Relaxed crystal structures

Tl2Pb2Si2O7 (P-3m1), relaxed in r2SCAN+rVV10:
{"group": "P-3m1", "cell": {"a": 5.694, "c": 7.697}, "sites": [["Tl", "2d", "1/3", "2/3", 0.4132], ["Pb", "2d", "1/3", "2/3", 0.894], ["Si", "2c", 0, 0, 0.215], ["O", "1a", 0, 0, 0], ["O", "6i", 0.1569, 0.8431, 0.7204]]}

PbTiO3 (R-3), relaxed in r2SCAN+rVV10:
{"group": "R-3", "cell": {"a": 5.166, "c": 19.746}, "sites": [["Pb", "6c", 0, 0, 0.1128], ["Ti", "6c", 0, 0, 0.3344], ["O", "18f", 0.3713, 0.0005, 0.0544]]}

PbMgTi2O6 (R-3), relaxed in r2SCAN+rVV10:
{"group": "R-3", "cell": {"a": 5.093, "c": 34.15}, "sites": [["Pb", "6c", "2/3", "1/3", 0.1339], ["Mg", "6c", "2/3", "1/3", 0.0097], ["Ti", "6c", 0, 0, 0.0604], ["Ti", "6c", "1/3", "2/3", 0.0741], ["O", "18f", 0.6528, 0.6908, 0.035], ["O", "18f", 0.6757, 0.9693, 0.0992]]}

PbMgTi2O6 (R-3), relaxed in r2SCAN:
{"group": "R-3", "cell": {"a": 5.098, "c": 35.965}, "sites": [["Pb", "6c", "2/3", "1/3", 0.1276], ["Mg", "6c", "2/3", "1/3", 0.0092], ["Ti", "6c", 0, 0, 0.0575], ["Ti", "6c", "1/3", "2/3", 0.0707], ["O", "18f", 0.6531, 0.6915, 0.0334], ["O", "18f", 0.6751, 0.9709, 0.0944]]}

PbMgMn2O6 (R-3), relaxed in r2SCAN+rVV10:
{"group": "R-3", "cell": {"a": 4.947, "c": 34.342}, "sites": [["Pb", "6c", "2/3", "1/3", 0.1318], ["Mg", "6c", "2/3", "1/3", 0.0109], ["Mn", "6c", 0, 0, 0.0645], ["Mn", "6c", "1/3", "2/3", 0.0683], ["O", "18f", 0.6537, 0.694, 0.0354], ["O", "18f", 0.673, 0.9604, 0.0971]]}

PbBe4O5 (P-421m), relaxed in r2SCAN+rVV10:
{"group": "P-42_1m", "cell": {"a": 3.797, "c": 13.116}, "sites": [["Pb", "2c", 0, 0.5, 0.3911], ["Be", "4e", 0.253, 0.753, 0.9278], ["Be", "4e", 0.2641, 0.7641, 0.2167], ["O", "2a", 0, 0, 0], ["O", "2c", 0, 0.5, 0.1463], ["O", "2c", 0, 0.5, 0.8579], ["O", "4d", 0, 0, 0.2908]]}

PbMgGe2O6 (P-3), relaxed in r2SCAN+rVV10:
{"group": "P-3", "cell": {"a": 4.963, "c": 11.59}, "sites": [["Pb", "2d", "2/3", "1/3", 0.393], ["Mg", "2d", "2/3", "1/3", 0.0328], ["Ge", "2c", 0, 0, 0.1893], ["Ge", "2d", "1/3", "2/3", 0.2061], ["O", "6g", 0.6534, 0.6944, 0.1059], ["O", "6g", 0.6736, 0.9613, 0.2886]]}

PbMgGe2O6 (R-3), relaxed in r2SCAN+rVV10:
{"group": "R-3", "cell": {"a": 4.964, "c": 34.706}, "sites": [["Pb", "6c", "2/3", "1/3", 0.1312], ["Mg", "6c", "2/3", "1/3", 0.011], ["Ge", "6c", 0, 0, 0.0632], ["Ge", "6c", "1/3", "2/3", 0.0688], ["O", "18f", 0.6534, 0.6943, 0.0354], ["O", "18f", 0.6735, 0.9611, 0.0964]]}

PbMgGe2O6 (C2/c), relaxed in r2SCAN+rVV10:
{"group": "C2/c", "cell": {"a": 10.22, "b": 9.286, "c": 5.528, "beta": 105.79}, "sites": [["Pb", "4e", 0, 0.2936, 0.25], ["Mg", "4e", 0, 0.9083, 0.25], ["Ge", "8f", 0.2825, 0.0952, 0.2128], ["O", "8f", 0.1062, 0.0803, 0.1294], ["O", "8f", 0.3564, 0.2604, 0.3031], ["O", "8f", 0.3511, 0.0211, 0.9774]]}

PbMgGe2O6 (C2/m), relaxed in r2SCAN+rVV10:
{"group": "C2/m", "cell": {"a": 5.036, "b": 8.675, "c": 6.264, "beta": 107.94}, "sites": [["Pb", "2c", 0, 0, 0.5], ["Mg", "2b", 0, 0.5, 0], ["Ge", "4g", 0, 0.1676, 0], ["O", "4i", 0.2059, 0, 0.1734], ["O", "8j", 0.2457, 0.3237, 0.1689]]}
